Relaxed structures: CdBr2 on SnSe2

In the stack, the two sheets are strained by up to about 3% to share a cell.

The stack (Br24Cd12Se26Sn13), relaxed in r2SCAN+rVV10:
75
Lattice="13.7862 0 0 -6.8931 11.9392 0 0 0 23.8896" pbc="T T F"
Se 11.666 0.612 7.002
Se 1.59 1.531 7.002
Se 5.302 2.449 7.002
Se 9.014 3.367 7.002
Se -1.061 4.285 7.001
Se 2.65 5.204 7.002
Se 6.363 6.123 7.003
Se -3.711 7.041 7.001
Se 0 7.959 7
Se 3.712 8.878 7.001
Se 7.424 9.797 7.002
Se -2.651 10.716 7
Se 1.062 11.632 7.001
Sn 0 0 8.579
Sn 3.71 0.918 8.579
Sn 7.423 1.837 8.58
Sn 11.136 2.755 8.58
Sn 1.06 3.673 8.58
Sn 4.772 4.592 8.581
Sn 8.484 5.51 8.581
Sn -1.59 6.428 8.578
Sn 2.121 7.348 8.579
Sn 5.833 8.267 8.581
Sn -4.242 9.184 8.579
Sn -0.531 10.102 8.577
Sn 3.182 11.022 8.579
Se -2.122 8.578 10.149
Se 5.838 0.307 10.155
Se 9.547 1.221 10.161
Se -0.53 2.143 10.163
Se 3.182 3.062 10.163
Se 6.894 3.98 10.164
Se 10.601 4.9 10.16
Se 0.523 5.814 10.155
Se 4.241 6.732 10.161
Se 7.953 7.657 10.161
Se 1.593 9.484 10.151
Se 5.303 10.407 10.162
Se -4.77 11.33 10.16
Br 4.899 0.169 13.738
Br 11.797 0.172 13.729
Br 1.459 2.158 13.729
Br 8.349 2.162 13.732
Br -1.984 4.148 13.732
Br 4.905 4.15 13.729
Br 1.464 6.141 13.738
Br 8.352 6.136 13.731
Br -1.987 8.125 13.744
Br 4.906 8.132 13.731
Br -5.437 10.115 13.733
Br 1.457 10.124 13.742
Cd 0.31 0.17 15.312
Cd 7.203 0.17 15.313
Cd 3.756 2.16 15.312
Cd 10.65 2.159 15.312
Cd 0.309 4.149 15.312
Cd 7.203 4.149 15.311
Cd -3.137 6.139 15.312
Cd 3.756 6.139 15.311
Cd 0.31 8.129 15.314
Cd 7.203 8.13 15.311
Cd -3.137 10.12 15.313
Cd 3.757 10.119 15.312
Br 2.607 0.17 16.89
Br 9.501 0.171 16.89
Br -0.839 2.16 16.89
Br 6.054 2.16 16.89
Br 2.607 4.149 16.89
Br 9.501 4.15 16.89
Br -0.838 6.139 16.89
Br 6.054 6.14 16.889
Br -4.285 8.13 16.89
Br 2.608 8.13 16.89
Br -0.839 10.119 16.89
Br 6.054 10.12 16.89
